Relaxed point defects in SrPbO3 (Pnma)

Each is one defect in a periodic cell, named by the atoms that it adds and removes. Nearby atoms may have rearranged, and its site needn't be the most stable one. Unless it was free, the lattice is the bulk crystal's, which may come from another functional.

One O vacancy (O47Pb16Sr16, charge +2), loosely relaxed in r2SCAN:
79
Lattice="0 0 11.7526 -6.0128 -8.3557 5.8763 6.0128 -8.3557 5.8763" pbc="T T T"
Pb -2.987 -4.176 2.959
Sr -0.307 -2.046 3.035
O 1.269 -3.663 4.139
O -1.766 -3.736 4.709
O -0.206 -6.267 5.29
Pb 6.006 -8.353 5.884
Sr -2.706 -6.267 5.911
Pb 0.007 -4.176 5.864
Sr 3.286 -6.266 5.968
O 0.247 -2.079 6.419
O 1.747 -7.923 7.075
O 1.745 -4.611 7.077
O -4.264 -7.805 7.167
O -1.287 -7.86 7.638
O 4.738 -7.931 7.593
O -1.286 -4.673 7.636
O -2.721 -10.506 8.143
O 3.212 -10.438 8.29
Pb -3.006 -8.525 8.744
Sr 0.324 -6.268 8.741
Pb 2.99 -8.343 8.815
Pb 2.99 -4.188 8.815
Sr -0.229 -10.523 8.861
Sr -0.226 -2.012 8.862
O 2.806 -6.266 9.397
O -4.789 -8.575 9.935
O 1.2 -8.789 9.993
O 1.202 -3.744 9.996
O 1.271 -12.118 10.06
O -1.745 -12.045 10.528
O 4.265 -8.753 10.545
O -1.883 -8.631 10.576
O -1.881 -3.906 10.574
O -0.225 -14.624 11.189
O -0.257 -6.27 11.169
Sr 2.704 -10.375 11.608
Sr -3.266 -10.438 11.733
Pb 0.001 -4.189 11.75
Pb -0.008 -12.538 11.76
Pb -0.001 -8.348 11.751
Sr 3.322 -6.267 11.84
Sr -2.702 -6.266 11.93
O 0.211 -10.45 12.335
O 0.213 -2.087 12.336
O 1.779 -7.924 12.934
O 1.777 -4.616 12.937
O 1.748 -13.086 13.044
O -4.235 -7.953 12.97
O -1.275 -12.957 13.469
O -1.244 -7.924 13.484
O 4.791 -7.907 13.522
O -1.244 -4.615 13.481
O 3.295 -10.383 14.021
O -2.805 -10.449 14.169
Sr 0.177 -14.623 14.619
Pb 3.007 -12.365 14.619
Sr 0.289 -6.27 14.591
Pb -2.988 -8.357 14.714
Pb 3.008 -8.332 14.699
Pb 3.006 -4.202 14.697
Sr -0.31 -10.485 14.784
O -3.195 -6.266 15.234
O 2.754 -6.267 15.3
O 1.225 -12.31 15.812
O 1.267 -8.868 15.888
O -4.742 -8.771 15.936
O -1.746 -12.138 16.42
O 4.267 -8.849 16.407
O -1.766 -8.795 16.465
O -0.169 -14.624 17.082
Sr -3.307 -10.515 17.48
Sr 2.742 -10.457 17.607
Pb 0.009 -8.358 17.617
Pb 0.003 -16.696 17.653
Pb 0.004 -12.551 17.652
O 0.245 -10.456 18.171
O 1.778 -12.934 18.846
O -1.222 -12.981 19.397
Sr 0.312 -14.623 20.508

One Sr vacancy (O48Pb16Sr15, charge -2), loosely relaxed in r2SCAN:
79
Lattice="0 0 11.7526 -6.0128 -8.3557 5.8763 6.0128 -8.3557 5.8763" pbc="T T T"
Sr -0.314 -2.088 3.011
O 1.206 -3.798 4.104
O -1.759 -3.736 4.66
O -0.235 -6.269 5.307
Pb -0.002 -4.168 5.883
Sr -2.694 -6.268 5.956
Sr 3.342 -6.268 5.981
O 0.222 -2.077 6.454
O -4.076 -8.107 6.895
O 1.773 -7.92 7.063
O 1.772 -4.617 7.064
O -1.23 -7.962 7.628
O 4.733 -7.993 7.576
O -1.233 -4.579 7.624
O -2.801 -10.442 8.252
O 3.205 -10.448 8.255
Pb -2.997 -12.529 8.813
Pb 2.986 -12.53 8.817
Pb -3.088 -8.324 8.807
Pb 3.028 -8.328 8.823
Sr 0.222 -6.266 8.757
Pb 3.029 -4.209 8.822
Sr -0.326 -10.438 8.889
Sr -0.327 -2.1 8.889
O -2.991 -6.269 9.388
O 2.684 -6.268 9.42
O 1.196 -12.115 9.986
O 1.235 -8.798 9.996
O 1.238 -3.738 9.997
O -4.694 -8.973 10.077
O -1.773 -3.754 10.549
O -1.762 -12.114 10.556
O -1.775 -8.782 10.553
O 4.234 -8.813 10.569
O -0.206 -14.624 11.13
O -0.199 -6.268 11.207
Sr -3.278 -10.47 11.685
Sr 2.702 -10.473 11.691
Pb -0.001 -8.364 11.747
Pb -5.99 -8.334 11.695
Pb -0.002 -4.173 11.744
Pb 0.017 -16.673 11.797
Pb 0.017 -12.575 11.795
Sr -2.692 -6.272 11.825
Sr 3.326 -6.268 11.821
O 0.199 -10.441 12.326
O 0.197 -2.096 12.325
O 1.936 -12.785 12.772
O -4.226 -7.917 12.934
O 1.778 -7.917 12.938
O 1.779 -4.616 12.936
O -1.28 -12.895 13.45
O 4.784 -7.951 13.488
O -1.236 -7.921 13.506
O -1.232 -4.613 13.505
O 3.211 -10.453 14.131
O -2.809 -10.442 14.133
Sr 0.312 -6.27 14.623
Pb 2.925 -12.571 14.683
Pb -3.027 -8.36 14.696
Pb 3.016 -8.367 14.689
Sr -0.314 -10.449 14.764
O -3.227 -6.268 15.278
O 2.808 -6.27 15.268
O -4.821 -8.773 15.86
O 1.205 -8.738 15.856
O 1.319 -11.923 15.956
O -1.777 -12.084 16.445
O -1.758 -8.806 16.413
O 4.249 -8.774 16.435
O -0.225 -14.625 17.151
Pb 0.023 -12.56 17.574
Sr -3.313 -10.42 17.564
Sr 2.737 -10.423 17.56
Pb -0.002 -8.37 17.635
O 0.226 -10.461 18.207
O 1.788 -12.981 18.812
O -1.229 -12.944 19.364
Sr 0.291 -14.626 20.445

One Sr vacancy (O48Pb16Sr15, charge -1, atomic moments summing to 0.8 μB), loosely relaxed in r2SCAN:
79
Lattice="0 0 11.7526 -6.0128 -8.3557 5.8763 6.0128 -8.3557 5.8763" pbc="T T T"
Sr -0.296 -2.112 3.025
O 1.219 -3.814 4.117
O -1.755 -3.724 4.654
O -0.224 -6.268 5.315
Pb -0.001 -8.367 5.889
Pb -5.96 -8.312 5.872
Sr 3.299 -6.267 5.924
Pb -0.001 -4.168 5.888
Sr -2.686 -6.267 5.951
O 0.219 -2.077 6.444
O -4.08 -8.096 6.894
O 1.775 -7.92 7.081
O 1.774 -4.613 7.078
O 4.689 -7.926 7.532
O -1.231 -7.976 7.631
O -1.234 -4.562 7.626
O 3.241 -10.414 8.24
O -2.808 -10.438 8.268
Pb -2.993 -12.525 8.811
Pb 2.998 -12.523 8.813
Pb -3.089 -8.318 8.812
Sr 0.181 -6.265 8.78
Sr -0.336 -10.43 8.879
Pb 2.981 -8.326 8.858
Pb 2.984 -4.215 8.855
Sr -0.333 -2.108 8.877
O -2.952 -6.269 9.385
O 2.66 -6.27 9.449
O 1.207 -12.102 9.957
O 1.219 -8.824 10.02
O 1.22 -3.718 10.019
O -4.703 -8.963 10.069
O -1.764 -12.132 10.579
O -1.775 -8.784 10.555
O 4.237 -8.798 10.554
O -1.773 -3.758 10.552
O -0.203 -14.624 11.109
O -0.195 -6.268 11.235
Sr -3.279 -10.466 11.683
Sr 2.713 -10.462 11.704
Pb -5.988 -8.335 11.697
Pb 0.049 -12.581 11.753
Pb -0.012 -8.376 11.757
Sr -2.691 -6.269 11.831
Sr 3.331 -6.267 11.85
Pb -0.01 -4.161 11.758
O 0.187 -10.471 12.338
O 0.183 -2.064 12.333
O 1.933 -12.795 12.77
O -4.212 -7.932 12.932
O 1.777 -7.945 12.935
O 1.778 -4.588 12.936
O -1.326 -12.972 13.406
O 4.783 -7.968 13.488
O -1.224 -7.936 13.52
O -1.227 -4.602 13.517
O -2.773 -10.48 14.121
O 3.205 -10.453 14.15
Sr 0.314 -6.268 14.623
Pb 2.923 -12.575 14.688
Pb -3.014 -8.372 14.688
Pb 3.018 -8.365 14.687
Sr -0.298 -10.424 14.781
O 2.81 -6.267 15.227
O -3.218 -6.27 15.267
O -4.807 -8.787 15.828
O 1.31 -11.931 15.946
O 1.218 -8.722 15.87
O -1.775 -12.097 16.431
O -1.757 -8.812 16.412
O 4.249 -8.757 16.457
O -0.215 -14.624 17.186
Pb 0.024 -12.557 17.574
Sr -3.306 -10.433 17.576
Sr 2.737 -10.428 17.554
O 0.225 -10.459 18.198
O 1.8 -12.962 18.811
O -1.228 -12.926 19.364
Sr 0.298 -14.626 20.407

One Pb vacancy (O48Pb15Sr16, charge -4), loosely relaxed in r2SCAN:
79
Lattice="0 0 11.7526 -6.0128 -8.3557 5.8763 6.0128 -8.3557 5.8763" pbc="T T T"
Sr -0.273 -1.963 2.733
O 1.177 -3.711 4.088
O -1.742 -3.714 4.667
O -0.299 -6.256 5.35
Sr -2.85 -6.322 5.906
Pb -0.003 -4.152 5.893
Pb -0.001 -0.004 5.877
Sr 3.592 -6.576 5.971
O 0.203 -2.093 6.602
O 1.792 -7.978 7.048
O 1.847 -4.667 6.988
O -4.088 -8.044 7.158
O -1.298 -4.726 7.559
O -1.076 -8.073 7.744
O 4.682 -8.061 7.782
O -2.828 -10.496 8.188
O 3.198 -10.474 8.284
Sr 0.314 -6.237 8.654
Sr -0.288 -10.479 8.81
Pb -2.959 -8.374 8.844
Pb -3.006 -4.18 8.813
Pb 3.005 -4.181 8.814
Pb 2.992 -8.349 8.9
Sr -0.357 -1.887 9.198
O -3.234 -6.271 9.406
O 2.689 -6.251 9.47
O 1.186 -3.761 9.884
O 1.268 -12.034 10.035
O -4.814 -8.851 10.002
O 1.217 -8.849 10.021
O -1.745 -11.966 10.517
O -1.813 -3.819 10.548
O -1.782 -8.836 10.588
O 4.139 -8.736 10.736
O -0.245 -6.297 11.091
O -0.048 -14.485 11.401
Sr -3.377 -10.465 11.656
Sr 2.726 -10.512 11.689
Pb 0.029 -4.247 11.726
Pb -0.029 -12.472 11.776
Pb -0.001 -8.358 11.752
Sr 3.376 -6.253 11.849
Sr -2.726 -6.206 11.812
O 0.046 -2.233 12.1
O 0.244 -10.421 12.411
O -4.146 -7.97 12.776
O 1.778 -7.88 12.919
O 1.814 -12.898 12.954
O 1.746 -4.748 12.986
O -1.219 -7.869 13.482
O 4.814 -7.867 13.505
O -1.269 -4.684 13.466
O -1.188 -12.954 13.618
O -2.692 -10.465 14.034
O 3.235 -10.446 14.094
Sr 0.355 -14.825 14.309
Pb -2.992 -8.367 14.605
Pb 2.958 -8.344 14.661
Sr 0.288 -6.239 14.69
Pb -3.005 -4.18 14.691
Pb 3.007 -4.181 14.691
Sr -0.318 -10.481 14.849
O -3.196 -6.241 15.221
O 2.827 -6.222 15.316
O -4.68 -8.655 15.726
O 1.072 -8.643 15.756
O 1.294 -11.995 15.94
O 4.083 -8.677 16.35
O -1.848 -12.051 16.514
O -1.793 -8.738 16.457
O -0.201 -14.624 16.904
Sr -3.592 -10.142 17.533
Pb 0.002 -12.565 17.61
Sr 2.85 -10.4 17.602
Pb 0 -8.358 17.628
O 0.3 -10.46 18.15
O 1.75 -12.991 18.83
O -1.175 -13.004 19.417
Sr 0.274 -14.753 20.77

One Pb vacancy (O48Pb15Sr16, charge -3, atomic moments summing to 0.9 μB), loosely relaxed in r2SCAN:
79
Lattice="0 0 11.7526 -6.0128 -8.3557 5.8763 6.0128 -8.3557 5.8763" pbc="T T T"
Sr -0.275 -1.971 2.756
O 1.181 -3.715 4.085
O -1.743 -3.72 4.661
O -0.295 -6.256 5.354
Sr -2.839 -6.319 5.903
Pb -0.002 -4.153 5.893
Pb -0.001 -0.003 5.876
Sr 3.565 -6.555 5.977
O 0.197 -2.093 6.591
O 1.845 -4.662 6.993
O -4.087 -8.048 7.149
O 1.787 -7.978 7.054
O -1.304 -4.717 7.558
O -1.087 -8.071 7.741
O 4.676 -8.068 7.769
O -2.823 -10.494 8.195
O 3.192 -10.47 8.292
Sr 0.312 -6.235 8.647
Sr -0.284 -10.481 8.807
Pb -2.959 -8.379 8.847
Pb -3.006 -4.181 8.813
Pb 3.006 -4.181 8.814
Pb 2.981 -8.347 8.899
Sr -0.348 -1.881 9.183
O -3.235 -6.275 9.395
O 2.693 -6.251 9.461
O 1.19 -3.756 9.894
O 1.262 -12.053 10.041
O 1.216 -8.857 10.027
O -4.811 -8.843 9.999
O -1.739 -11.985 10.524
O -1.806 -3.812 10.548
O -1.782 -8.838 10.588
O 4.146 -8.734 10.72
O -0.248 -6.294 11.09
O -0.051 -14.49 11.397
Sr -3.376 -10.466 11.664
Sr 2.735 -10.507 11.691
Pb 0.026 -4.247 11.712
Pb -0.026 -12.469 11.791
Pb -0.001 -8.359 11.752
Sr 3.375 -6.253 11.837
Sr -2.737 -6.21 11.811
O 0.049 -2.225 12.106
O 0.248 -10.423 12.413
O -4.152 -7.974 12.79
O 1.779 -7.876 12.917
O 1.807 -12.904 12.954
O 1.74 -4.73 12.979
O -1.219 -7.86 13.475
O 4.81 -7.875 13.507
O -1.262 -4.664 13.461
O -1.191 -12.961 13.609
O -2.695 -10.466 14.042
O 3.236 -10.443 14.106
Sr 0.348 -14.833 14.323
Pb -2.982 -8.369 14.606
Pb 2.956 -8.34 14.657
Sr 0.284 -6.239 14.695
Pb -3.006 -4.179 14.69
Pb 3.007 -4.181 14.691
Sr -0.313 -10.483 14.855
O -3.19 -6.244 15.213
O 2.823 -6.224 15.309
O -4.674 -8.646 15.74
O 1.083 -8.646 15.76
O 1.301 -12.003 15.942
O 4.082 -8.672 16.356
O -1.845 -12.056 16.51
O -1.789 -8.739 16.451
O -0.196 -14.624 16.914
Sr -3.563 -10.165 17.528
Pb 0.002 -12.564 17.61
Sr 2.837 -10.402 17.602
Pb 0 -8.358 17.627
O 0.292 -10.46 18.147
O 1.75 -12.985 18.836
O -1.179 -13.001 19.419
Sr 0.276 -14.745 20.749

One interstitial O atom (O49Pb16Sr16, charge -2), loosely relaxed in r2SCAN:
81
Lattice="0 0 11.7526 -6.0128 -8.3557 5.8763 6.0128 -8.3557 5.8763" pbc="T T T"
Sr -0.263 -2.052 2.907
Pb -2.984 -4.177 2.985
Pb 3.023 -4.203 3.02
O 1.223 -3.698 4.17
O -1.697 -3.581 4.638
O -0.274 -6.266 5.304
Pb -0.025 -8.37 5.891
Pb -0.028 -4.162 5.893
Pb 0.014 -0.054 5.928
Sr 3.227 -6.265 5.955
Sr -2.772 -6.269 6.116
O 0.257 -2.091 6.555
O -3.936 -8.44 6.864
O 1.756 -7.911 7.076
O 1.76 -4.613 7.07
O 4.776 -7.969 7.636
O -1.17 -7.929 7.686
O -1.17 -4.608 7.685
O -2.769 -10.501 8.321
O 3.237 -10.446 8.255
Pb -3.036 -8.378 8.772
Pb 3.009 -8.37 8.802
Sr 0.34 -6.267 8.769
Sr -0.319 -10.45 9.007
Sr -0.318 -2.082 9.01
O -3.335 -6.267 9.267
O 2.878 -6.268 9.387
O 1.214 -12.159 9.945
O -4.833 -8.744 9.982
O 1.231 -8.732 9.992
O 1.231 -3.803 9.993
O -0.694 -14.622 10.62
O -1.764 -12.056 10.613
O -1.834 -8.687 10.566
O 4.257 -8.671 10.58
O -1.833 -3.852 10.563
O -0.21 -6.268 11.206
Pb 0.07 -16.434 11.712
Pb 0.071 -12.808 11.716
Sr -3.261 -10.429 11.704
Sr 2.689 -10.343 11.714
Sr -2.732 -6.266 11.729
Pb -0.014 -8.368 11.769
Pb -0.014 -4.169 11.77
Sr 3.32 -6.266 11.868
O 0.13 -10.461 12.193
O 0.126 -2.077 12.188
O 0.882 -14.622 12.627
O 2.087 -12.451 12.736
O -4.16 -7.968 12.917
O 1.773 -7.947 12.97
O 1.773 -4.586 12.972
O -1.239 -12.923 13.514
O -1.238 -7.924 13.519
O 4.755 -7.927 13.512
O -1.243 -4.617 13.514
O -2.779 -10.443 14.134
O 3.246 -10.387 14.199
Pb 2.977 -12.511 14.646
Sr 0.24 -6.268 14.623
Pb -3.005 -12.522 14.68
Sr -0.266 -10.479 14.665
Pb -2.983 -8.356 14.737
Pb 3.023 -8.329 14.772
Sr 0.048 -14.622 14.864
O 2.61 -6.266 15.294
O -3.176 -6.266 15.354
O -4.798 -8.728 15.82
O 1.179 -12.147 15.857
O 1.225 -8.835 15.922
O -1.7 -8.948 16.396
O -1.752 -12.212 16.454
O 4.248 -8.831 16.489
O -0.131 -14.622 17.325
Sr -3.329 -10.544 17.588
Sr 2.756 -10.464 17.578
Pb 0.014 -12.479 17.681
O 0.261 -10.44 18.306
O 1.853 -12.92 18.792
O -1.259 -12.959 19.387
Sr 0.381 -14.621 20.278

One interstitial O atom (O49Pb16Sr16, charge -1, atomic moments summing to 0.9 μB), loosely relaxed in r2SCAN:
81
Lattice="0 0 11.7526 -6.0128 -8.3557 5.8763 6.0128 -8.3557 5.8763" pbc="T T T"
Sr -0.264 -2.084 2.938
Pb -2.989 -4.181 2.976
Pb 3.002 -4.192 2.979
O 1.23 -3.715 4.163
O -1.728 -3.656 4.673
O -0.198 -6.271 5.308
Sr 3.193 -6.276 5.939
Pb -0.012 -4.169 5.9
Pb 0.01 -0.046 5.916
Sr -2.691 -6.263 6.042
O 0.255 -2.095 6.52
O -4.044 -8.327 6.862
O 1.767 -7.937 7.085
O 1.762 -4.615 7.083
O 4.815 -7.923 7.616
O -1.21 -7.921 7.653
O -1.172 -4.626 7.687
O -2.795 -10.47 8.286
O 3.25 -10.44 8.264
Pb -3.05 -8.36 8.774
Pb 3.023 -8.366 8.806
Sr 0.343 -6.286 8.763
Pb -3.001 -4.175 8.827
Sr -0.328 -10.441 8.971
Sr -0.312 -2.093 8.964
O -3.338 -6.271 9.318
O 2.887 -6.274 9.387
O 1.218 -12.135 9.972
O -4.834 -8.752 9.977
O 1.226 -8.741 9.988
O 1.226 -3.794 10
O -1.789 -12.073 10.577
O -1.826 -8.705 10.555
O 4.249 -8.708 10.576
O -1.824 -3.837 10.597
O -0.616 -14.684 10.786
O -0.21 -6.268 11.199
Pb 0.027 -16.566 11.703
Pb -0.003 -12.69 11.701
Sr -3.268 -10.428 11.698
Sr 2.685 -10.377 11.693
Pb -0.016 -8.368 11.754
Sr -2.722 -6.272 11.774
Pb -0.008 -4.178 11.771
Sr 3.312 -6.278 11.867
O 0.125 -10.473 12.208
O 0.138 -2.088 12.224
O 1.028 -14.331 12.632
O 2.059 -12.479 12.819
O -4.178 -7.965 12.919
O 1.77 -7.971 12.954
O 1.775 -4.596 12.957
O -1.254 -12.92 13.503
O 4.767 -7.95 13.516
O -1.231 -7.935 13.508
O -1.226 -4.609 13.528
O -2.78 -10.443 14.134
O 3.241 -10.42 14.168
Sr 0.262 -6.283 14.619
Pb -3.01 -12.521 14.689
Sr -0.266 -10.477 14.684
Pb -2.987 -8.36 14.719
Pb 3.016 -8.358 14.744
Sr 0.067 -14.591 14.86
O -3.186 -6.272 15.316
O 2.672 -6.276 15.256
O -4.801 -8.748 15.816
O 1.185 -12.153 15.869
O 1.229 -8.834 15.915
O -1.723 -8.887 16.412
O -1.761 -12.179 16.455
O 4.233 -8.871 16.46
O -0.167 -14.624 17.303
Sr -3.333 -10.488 17.571
Sr 2.736 -10.468 17.59
Pb -0.014 -8.375 17.639
Pb 0.004 -12.489 17.68
O 0.246 -10.44 18.287
O 1.832 -12.927 18.809
O -1.244 -12.948 19.406
Sr 0.353 -14.638 20.334

One interstitial Sr atom (O48Pb16Sr17, charge +2), loosely relaxed in r2SCAN:
81
Lattice="0 0 11.7526 -6.0128 -8.3557 5.8763 6.0128 -8.3557 5.8763" pbc="T T T"
Pb 2.972 -4.145 2.964
Sr -0.248 -1.983 2.979
O 1.277 -3.598 4.15
O -1.715 -3.69 4.622
O -0.14 -6.266 5.215
Sr -2.526 -6.265 5.81
Pb 0.043 -4.174 5.82
Sr 3.367 -6.266 5.895
Pb 0.043 -0.059 5.964
O 0.278 -2.102 6.422
O -4.043 -8.119 6.812
O 1.804 -7.897 7.012
O 1.803 -4.637 7.014
O -1.162 -7.979 7.568
O 4.855 -7.862 7.646
O -1.163 -4.552 7.567
O -2.827 -10.443 8.222
O 3.303 -10.408 8.261
Sr 0.231 -6.265 8.713
Sr -0.327 -10.431 8.834
Pb -2.965 -8.397 8.762
Pb 2.914 -8.386 8.766
Pb -2.966 -4.135 8.763
Pb 2.914 -4.146 8.766
Sr -0.327 -2.103 8.832
O -3.025 -6.266 9.13
O 2.688 -6.266 9.433
O 1.207 -12.089 9.883
O -4.906 -8.418 9.861
O 1.209 -8.827 9.991
O 1.209 -3.708 9.994
O -1.78 -8.81 10.51
O -1.782 -3.723 10.511
O -1.832 -12.158 10.616
O 4.219 -8.5 10.603
O -0.257 -6.267 11.149
O -0.035 -14.622 11.255
Pb 0.003 -12.446 11.64
Sr 2.73 -10.403 11.642
Pb 0.004 -0.087 11.639
Sr -3.238 -10.424 11.723
Pb -0.022 -8.343 11.723
Sr -2.783 -6.264 11.703
Pb -0.023 -4.19 11.724
Sr 3.213 -6.263 12.127
O 0.196 -10.426 12.294
O 0.196 -2.107 12.295
O 1.969 -12.769 12.692
O -4.114 -8.052 12.867
O 1.717 -7.956 12.976
O 1.712 -4.576 12.98
O -1.246 -4.613 13.448
O -1.159 -13.027 13.52
O -1.239 -7.933 13.454
O 4.793 -8.066 13.607
Sr 0.902 -14.623 13.655
O -2.713 -10.481 14.14
O 3.186 -10.445 14.099
Sr 0.259 -6.269 14.531
Sr -0.25 -10.545 14.731
Pb -2.97 -8.364 14.671
Pb 2.975 -8.387 14.715
Pb -2.969 -4.168 14.671
O -3.204 -6.267 15.211
O 2.778 -6.266 15.183
Sr -0.958 -14.622 15.532
O 1.105 -12.467 15.74
O -4.806 -8.802 15.757
O 1.274 -8.929 15.898
O -1.717 -8.842 16.377
O -1.795 -12.389 16.479
O 4.179 -8.729 16.495
Sr -3.283 -10.484 17.517
Sr 2.771 -10.463 17.598
Pb 0.043 -8.358 17.572
O -0.143 -14.622 17.711
Pb 0.041 -12.473 17.716
O 0.275 -10.43 18.175
O 1.895 -12.835 18.746
O -1.225 -12.823 19.48
Sr 0.308 -14.62 20.443

One interstitial Sr atom (O48Pb16Sr17, charge +3, atomic moments summing to 0.9 μB), loosely relaxed in r2SCAN:
81
Lattice="0 0 11.7526 -6.0128 -8.3557 5.8763 6.0128 -8.3557 5.8763" pbc="T T T"
Pb 2.954 -4.145 2.967
Sr -0.248 -1.965 2.974
O 1.289 -3.558 4.164
O -1.699 -3.685 4.611
O -0.133 -6.266 5.209
Sr -2.519 -6.266 5.817
Pb 0.047 -4.178 5.812
Sr 3.372 -6.264 5.902
Pb 0.054 -0.096 5.947
O 0.299 -2.112 6.438
O -4.038 -8.127 6.818
O 1.811 -7.906 7.005
O 1.809 -4.629 7.009
O -1.154 -7.983 7.564
O 4.847 -7.866 7.643
O -1.156 -4.545 7.562
O -2.814 -10.451 8.213
O 3.305 -10.409 8.28
Sr 0.225 -6.266 8.712
Sr -0.317 -10.422 8.845
Pb -2.952 -8.399 8.751
Pb 2.915 -8.384 8.763
Pb 2.916 -4.154 8.765
Pb -2.954 -4.131 8.754
Sr -0.305 -2.119 8.846
O -2.967 -6.264 9.103
O 2.7 -6.27 9.425
O -4.93 -8.303 9.84
O 1.209 -12.095 9.885
O 1.218 -8.819 10.001
O 1.221 -3.72 10.007
O -1.789 -8.817 10.503
O -1.79 -3.713 10.501
O -1.816 -12.175 10.595
O 4.231 -8.503 10.611
O -0.225 -6.268 11.159
O -0.019 -14.62 11.271
Pb 0.009 -12.451 11.647
Sr 2.73 -10.409 11.627
Pb 0.011 -0.078 11.644
Sr -3.205 -10.449 11.747
Pb -0.034 -8.351 11.721
Sr -2.767 -6.267 11.693
Pb -0.035 -4.183 11.722
Sr 3.109 -6.256 12.062
O 0.178 -10.43 12.293
O 0.176 -2.102 12.287
O 1.974 -12.755 12.7
O -4.125 -8.049 12.853
O 1.696 -7.964 12.991
O 1.687 -4.566 13
O -1.261 -7.928 13.436
O -1.275 -4.626 13.422
O -1.165 -13.026 13.521
O 4.783 -8.042 13.582
Sr 0.915 -14.621 13.671
O 3.208 -10.426 14.089
O -2.715 -10.482 14.166
Sr 0.228 -6.267 14.525
Sr -0.257 -10.565 14.731
Pb -2.973 -8.362 14.67
Pb 2.945 -8.379 14.721
Pb -2.972 -4.171 14.67
O -3.203 -6.266 15.214
O 2.766 -6.265 15.185
Sr -0.939 -14.627 15.546
O 1.083 -12.578 15.73
O -4.808 -8.792 15.756
O 1.281 -8.968 15.912
O -1.705 -8.841 16.369
O -1.784 -12.394 16.489
O 4.195 -8.711 16.465
Sr -3.283 -10.478 17.507
Sr 2.8 -10.441 17.619
Pb 0.044 -8.355 17.569
Pb 0.04 -12.447 17.717
O -0.228 -14.634 17.804
O 0.291 -10.423 18.186
O 1.883 -12.842 18.731
O -1.233 -12.839 19.466
Sr 0.316 -14.612 20.484

One interstitial Pb atom (O48Pb17Sr16, charge +4), loosely relaxed in r2SCAN:
81
Lattice="0 0 11.7526 -6.0128 -8.3557 5.8763 6.0128 -8.3557 5.8763" pbc="T T T"
Pb -2.952 -4.156 2.945
Pb 2.954 -4.131 2.936
Sr -0.193 -2.066 2.99
O 1.244 -3.723 4.151
O -1.742 -3.737 4.685
O -0.049 -6.267 5.28
Sr -2.449 -6.267 5.78
Sr 3.31 -6.266 5.829
Pb 0.044 -8.339 5.877
Pb 0.043 -4.194 5.877
Pb 0.022 -0.098 6.034
O 0.247 -2.163 6.476
O -4.119 -8.001 6.762
O 1.832 -7.877 7.068
O 1.831 -4.655 7.068
O -1.25 -7.892 7.636
O 5.142 -7.781 7.576
O -1.251 -4.64 7.633
O -2.917 -10.39 8.221
O 3.386 -10.363 8.24
Sr 0.343 -6.266 8.731
Sr -0.383 -10.29 8.828
Pb 2.961 -8.378 8.804
Pb -3.075 -8.347 8.792
Pb 2.96 -4.155 8.804
Sr -0.382 -2.246 8.827
O -3.836 -6.267 9.033
O 2.913 -6.267 9.389
O 1.248 -11.905 9.878
O 1.204 -8.72 9.986
O 1.205 -3.814 9.988
O -4.831 -8.704 10.055
O -1.833 -8.677 10.525
O -1.833 -3.859 10.523
O -1.932 -12.126 10.647
O 4.268 -8.489 10.592
O -0.054 -14.623 11.134
O -0.277 -6.267 11.142
Pb -0.043 -12.3 11.5
Pb -0.043 -0.233 11.497
Sr 2.75 -10.345 11.631
Sr -3.3 -10.358 11.702
Pb -0.031 -8.313 11.732
Pb -0.032 -4.221 11.732
Sr -2.777 -6.266 11.827
Sr 3.212 -6.266 12.024
O 0.221 -10.378 12.298
O 0.218 -2.155 12.295
O 1.893 -12.889 12.64
O -4.135 -8.06 12.936
O 1.746 -7.962 12.941
O 1.744 -4.571 12.944
Pb 0.756 -14.624 13.15
O -0.872 -13.111 13.449
O -1.231 -7.914 13.482
O -1.234 -4.624 13.478
O 4.837 -8.185 13.684
O -2.628 -10.525 14.116
O 3.094 -10.499 14.098
Sr 0.309 -6.267 14.573
Pb 2.937 -12.543 14.668
Sr -0.195 -10.467 14.744
Pb -2.952 -8.377 14.698
Pb 2.954 -8.401 14.687
O 2.861 -6.266 15.123
O -3.238 -6.267 15.217
Sr -0.644 -14.62 15.559
O -4.764 -8.988 15.753
O 1.181 -12.184 15.932
O 1.241 -8.806 15.9
O -1.743 -8.795 16.441
O -1.744 -12.396 16.465
O 4.078 -8.76 16.524
Sr -3.264 -10.543 17.507
Sr 2.715 -10.531 17.578
O -0.149 -14.622 17.813
Pb 0.022 -12.434 17.787
O 0.25 -10.369 18.23
O 1.878 -12.828 18.812
O -1.18 -12.708 19.556
Sr 0.31 -14.622 20.389
